Relaxed structures from a DFT study of CH3CHOH adsorbed on Ru(0001)

They can include metastable forms and reference structures, such as a clean host or a free molecule. Learned potentials proposed many of the starting structures, and made any amorphous part.

A slab (C2H5ORu64), relaxed in rev-vdW-DF2 with the first 32 atoms held:
72
Lattice="10.8425 0 0 -5.4212 9.3898 0 0 0 22.5" pbc="T T F"
Ru 0 1.565 6
Ru 2.711 1.565 6
Ru 5.421 1.565 6
Ru 8.132 1.565 6
Ru -1.355 3.912 6
Ru 1.355 3.912 6
Ru 4.066 3.912 6
Ru 6.777 3.912 6
Ru -2.711 6.26 6
Ru 0 6.26 6
Ru 2.711 6.26 6
Ru 5.421 6.26 6
Ru -4.066 8.607 6
Ru -1.355 8.607 6
Ru 1.355 8.607 6
Ru 4.066 8.607 6
Ru 1.355 0.783 8.138
Ru 4.066 0.783 8.138
Ru 6.777 0.783 8.138
Ru 9.487 0.783 8.138
Ru 0 3.13 8.138
Ru 2.711 3.13 8.138
Ru 5.421 3.13 8.138
Ru 8.132 3.13 8.138
Ru -1.355 5.477 8.138
Ru 1.355 5.477 8.138
Ru 4.066 5.477 8.138
Ru 6.777 5.477 8.138
Ru -2.711 7.825 8.138
Ru 0 7.825 8.138
Ru 2.711 7.825 8.138
Ru 5.421 7.825 8.138
Ru 0.005 1.561 10.267
Ru 2.712 1.561 10.27
Ru 5.426 1.562 10.269
Ru 8.14 1.559 10.274
Ru -1.35 3.909 10.266
Ru 1.36 3.909 10.268
Ru 4.076 3.907 10.266
Ru 6.786 3.909 10.253
Ru 5.437 6.248 10.263
Ru -2.708 6.253 10.255
Ru 0.006 6.257 10.271
Ru 2.716 6.256 10.273
Ru -4.062 8.607 10.268
Ru -1.345 8.607 10.27
Ru 1.365 8.6 10.271
Ru 4.072 8.611 10.279
Ru 1.368 0.798 12.332
Ru 4.067 0.785 12.334
Ru 6.778 0.782 12.331
Ru 9.479 0.809 12.335
Ru 0 3.128 12.337
Ru 2.71 3.129 12.331
Ru 5.424 3.115 12.324
Ru 8.138 3.128 12.329
Ru -1.349 5.474 12.327
Ru 1.348 5.474 12.334
Ru 4.032 5.458 12.318
Ru -2.669 7.85 12.312
Ru 0.007 7.824 12.333
Ru 2.696 7.825 12.328
Ru 6.769 5.508 12.405
Ru 5.426 7.815 12.359
C 6.302 5.981 14.442
O 5.747 7.361 14.497
H 5.435 5.363 14.736
H -4.37 7.974 14.744
H -2.556 6.464 15.195
H 7.764 4.794 15.479
C 7.417 5.837 15.455
H 7.067 6.11 16.468

A slab (C2H5ORu64), relaxed in rev-vdW-DF2 with the first 32 atoms held:
72
Lattice="10.8425 0 0 -5.4212 9.3898 0 0 0 22.5" pbc="T T F"
Ru 0 1.565 6
Ru 2.711 1.565 6
Ru 5.421 1.565 6
Ru 8.132 1.565 6
Ru -1.355 3.912 6
Ru 1.355 3.912 6
Ru 4.066 3.912 6
Ru 6.777 3.912 6
Ru -2.711 6.26 6
Ru 0 6.26 6
Ru 2.711 6.26 6
Ru 5.421 6.26 6
Ru -4.066 8.607 6
Ru -1.355 8.607 6
Ru 1.355 8.607 6
Ru 4.066 8.607 6
Ru 1.355 0.783 8.138
Ru 4.066 0.783 8.138
Ru 6.777 0.783 8.138
Ru 9.487 0.783 8.138
Ru 0 3.13 8.138
Ru 2.711 3.13 8.138
Ru 5.421 3.13 8.138
Ru 8.132 3.13 8.138
Ru -1.355 5.477 8.138
Ru 1.355 5.477 8.138
Ru 4.066 5.477 8.138
Ru 6.777 5.477 8.138
Ru -2.711 7.825 8.138
Ru 0 7.825 8.138
Ru 2.711 7.825 8.138
Ru 5.421 7.825 8.138
Ru 4.07 3.912 10.242
Ru 0.004 1.56 10.268
Ru 2.722 1.565 10.267
Ru 5.423 1.572 10.265
Ru 8.147 1.557 10.259
Ru -1.333 3.912 10.274
Ru 1.362 3.904 10.274
Ru 6.774 3.91 10.27
Ru 5.429 6.249 10.266
Ru -2.701 6.25 10.265
Ru 0.005 6.26 10.272
Ru 2.72 6.259 10.272
Ru -4.057 8.6 10.268
Ru -1.344 8.603 10.267
Ru 1.367 8.597 10.283
Ru 4.071 8.608 10.271
Ru 1.355 0.777 12.33
Ru 4.034 0.757 12.327
Ru 9.518 0.761 12.327
Ru 0.035 3.124 12.332
Ru 2.719 3.127 12.328
Ru 8.154 3.144 12.335
Ru -1.341 5.49 12.329
Ru 1.359 5.474 12.332
Ru 4.078 5.467 12.328
Ru 6.774 5.507 12.326
Ru -2.708 7.812 12.332
Ru -0.002 7.81 12.333
Ru 2.732 7.8 12.335
Ru 5.426 7.823 12.334
Ru 6.754 0.775 12.35
Ru 5.459 3.078 12.405
H 6.638 1.19 14.248
C 6.305 2.302 14.22
O 7.607 2.958 14.492
H 7.418 3.889 14.745
H 4.51 1.786 15.302
C 5.391 2.43 15.431
H 5.033 3.464 15.545
H 5.923 2.127 16.351

A slab (C2H5ORu64), relaxed in rev-vdW-DF2 with the first 32 atoms held:
72
Lattice="10.8425 0 0 -5.4212 9.3898 0 0 0 22.5" pbc="T T F"
Ru 0 1.565 6
Ru 2.711 1.565 6
Ru 5.421 1.565 6
Ru 8.132 1.565 6
Ru -1.355 3.912 6
Ru 1.355 3.912 6
Ru 4.066 3.912 6
Ru 6.777 3.912 6
Ru -2.711 6.26 6
Ru 0 6.26 6
Ru 2.711 6.26 6
Ru 5.421 6.26 6
Ru -4.066 8.607 6
Ru -1.355 8.607 6
Ru 1.355 8.607 6
Ru 4.066 8.607 6
Ru 1.355 0.783 8.138
Ru 4.066 0.783 8.138
Ru 6.777 0.783 8.138
Ru 9.487 0.783 8.138
Ru 0 3.13 8.138
Ru 2.711 3.13 8.138
Ru 5.421 3.13 8.138
Ru 8.132 3.13 8.138
Ru -1.355 5.477 8.138
Ru 1.355 5.477 8.138
Ru 4.066 5.477 8.138
Ru 6.777 5.477 8.138
Ru -2.711 7.825 8.138
Ru 0 7.825 8.138
Ru 2.711 7.825 8.138
Ru 5.421 7.825 8.138
Ru 0.009 1.558 10.268
Ru 2.721 1.563 10.254
Ru 5.425 1.562 10.266
Ru 8.137 1.562 10.266
Ru -1.351 3.909 10.279
Ru 1.369 3.901 10.262
Ru 4.068 3.904 10.254
Ru 6.783 3.909 10.272
Ru -2.698 6.253 10.271
Ru 0.007 6.262 10.28
Ru 2.715 6.258 10.267
Ru 5.432 6.26 10.269
Ru -4.06 8.604 10.27
Ru -1.347 8.602 10.275
Ru 1.359 8.604 10.265
Ru 4.068 8.604 10.27
Ru 1.363 0.757 12.319
Ru 4.074 0.783 12.331
Ru 6.778 0.782 12.338
Ru 9.479 0.772 12.327
Ru -0.031 3.109 12.332
Ru 5.425 3.126 12.329
Ru 8.117 3.127 12.334
Ru -1.374 5.484 12.33
Ru 4.11 5.5 12.309
Ru 6.785 5.476 12.333
Ru -2.708 7.822 12.331
Ru 2.723 7.84 12.33
Ru 5.422 7.826 12.333
Ru -0.008 7.851 12.334
Ru 2.693 3.158 12.409
Ru 1.366 5.478 12.356
C 2.23 3.643 14.445
O 1.75 5.053 14.499
H 0.157 2.914 14.559
H 2.517 5.644 14.665
H 3.167 3.591 15.023
H 1.403 1.767 15.133
C 1.136 2.833 15.1
H 0.927 3.192 16.125

A slab (C2H5ORu64), relaxed in rev-vdW-DF2 with the first 32 atoms held:
72
Lattice="10.8425 0 0 -5.4212 9.3898 0 0 0 22.5" pbc="T T F"
Ru 0 1.565 6
Ru 2.711 1.565 6
Ru 5.421 1.565 6
Ru 8.132 1.565 6
Ru -1.355 3.912 6
Ru 1.355 3.912 6
Ru 4.066 3.912 6
Ru 6.777 3.912 6
Ru -2.711 6.26 6
Ru 0 6.26 6
Ru 2.711 6.26 6
Ru 5.421 6.26 6
Ru -4.066 8.607 6
Ru -1.355 8.607 6
Ru 1.355 8.607 6
Ru 4.066 8.607 6
Ru 1.355 0.783 8.138
Ru 4.066 0.783 8.138
Ru 6.777 0.783 8.138
Ru 9.487 0.783 8.138
Ru 0 3.13 8.138
Ru 2.711 3.13 8.138
Ru 5.421 3.13 8.138
Ru 8.132 3.13 8.138
Ru -1.355 5.477 8.138
Ru 1.355 5.477 8.138
Ru 4.066 5.477 8.138
Ru 6.777 5.477 8.138
Ru -2.711 7.825 8.138
Ru 0 7.825 8.138
Ru 2.711 7.825 8.138
Ru 5.421 7.825 8.138
Ru 0.006 1.573 10.278
Ru 2.718 1.566 10.273
Ru 5.433 1.568 10.277
Ru 8.138 1.557 10.269
Ru -1.345 3.907 10.275
Ru 1.364 3.907 10.268
Ru 4.068 3.906 10.27
Ru 6.782 3.909 10.27
Ru -2.703 6.256 10.251
Ru 0.003 6.258 10.269
Ru 2.716 6.258 10.268
Ru 5.433 6.255 10.262
Ru -4.052 8.597 10.262
Ru -1.355 8.597 10.265
Ru 1.361 8.605 10.269
Ru 4.073 8.605 10.266
Ru 4.107 0.801 12.33
Ru 6.796 0.784 12.329
Ru 9.473 0.781 12.326
Ru 5.431 3.148 12.333
Ru 8.135 3.124 12.331
Ru -0.009 3.157 12.335
Ru 2.721 3.154 12.332
Ru -1.351 5.48 12.328
Ru 1.359 5.476 12.335
Ru 4.065 5.476 12.333
Ru 6.776 5.478 12.326
Ru 0.02 7.806 12.324
Ru 2.716 7.829 12.335
Ru 5.391 7.792 12.312
Ru 1.35 0.771 12.351
Ru -2.708 7.87 12.417
C -2.908 8.541 14.447
O 1.527 0.268 14.501
H 4.179 0.58 14.585
H -4.786 9.281 14.662
H -3.335 7.698 15.012
C -1.668 9.082 15.12
H -0.88 8.317 15.162
H 3.531 0.049 16.143

A slab (C2H5ORu64), relaxed in rev-vdW-DF2 with the first 32 atoms held:
72
Lattice="10.8425 0 0 -5.4212 9.3898 0 0 0 22.5" pbc="T T F"
Ru 0 1.565 6
Ru 2.711 1.565 6
Ru 5.421 1.565 6
Ru 8.132 1.565 6
Ru -1.355 3.912 6
Ru 1.355 3.912 6
Ru 4.066 3.912 6
Ru 6.777 3.912 6
Ru -2.711 6.26 6
Ru 0 6.26 6
Ru 2.711 6.26 6
Ru 5.421 6.26 6
Ru -4.066 8.607 6
Ru -1.355 8.607 6
Ru 1.355 8.607 6
Ru 4.066 8.607 6
Ru 1.355 0.783 8.138
Ru 4.066 0.783 8.138
Ru 6.777 0.783 8.138
Ru 9.487 0.783 8.138
Ru 0 3.13 8.138
Ru 2.711 3.13 8.138
Ru 5.421 3.13 8.138
Ru 8.132 3.13 8.138
Ru -1.355 5.477 8.138
Ru 1.355 5.477 8.138
Ru 4.066 5.477 8.138
Ru 6.777 5.477 8.138
Ru -2.711 7.825 8.138
Ru 0 7.825 8.138
Ru 2.711 7.825 8.138
Ru 5.421 7.825 8.138
Ru 0.009 1.559 10.268
Ru 2.713 1.559 10.27
Ru 5.426 1.562 10.27
Ru 8.142 1.56 10.275
Ru -1.353 3.911 10.269
Ru 1.361 3.911 10.268
Ru 4.077 3.908 10.262
Ru 6.784 3.908 10.251
Ru -2.711 6.249 10.265
Ru 5.435 6.25 10.262
Ru 0.005 6.258 10.268
Ru 2.718 6.257 10.266
Ru -4.059 8.608 10.273
Ru -1.344 8.611 10.277
Ru 1.361 8.6 10.269
Ru 4.072 8.616 10.278
Ru 1.365 0.807 12.332
Ru 4.076 0.802 12.333
Ru 6.78 0.776 12.331
Ru 9.478 0.81 12.335
Ru 0.004 3.129 12.335
Ru 2.709 3.129 12.333
Ru 5.421 3.131 12.326
Ru 8.136 3.133 12.329
Ru 4.036 5.445 12.313
Ru -1.335 5.458 12.324
Ru 1.361 5.482 12.335
Ru -2.67 7.843 12.331
Ru 0.021 7.827 12.328
Ru 2.697 7.823 12.326
Ru 6.78 5.523 12.418
Ru 5.415 7.814 12.35
C 6.59 6.205 14.445
O 5.589 7.306 14.502
H -2.603 7.659 14.552
H 4.701 6.916 14.656
H 6.183 5.358 15.021
H -2.215 6.018 15.148
C -3.015 6.771 15.1
H -3.233 7.143 16.118
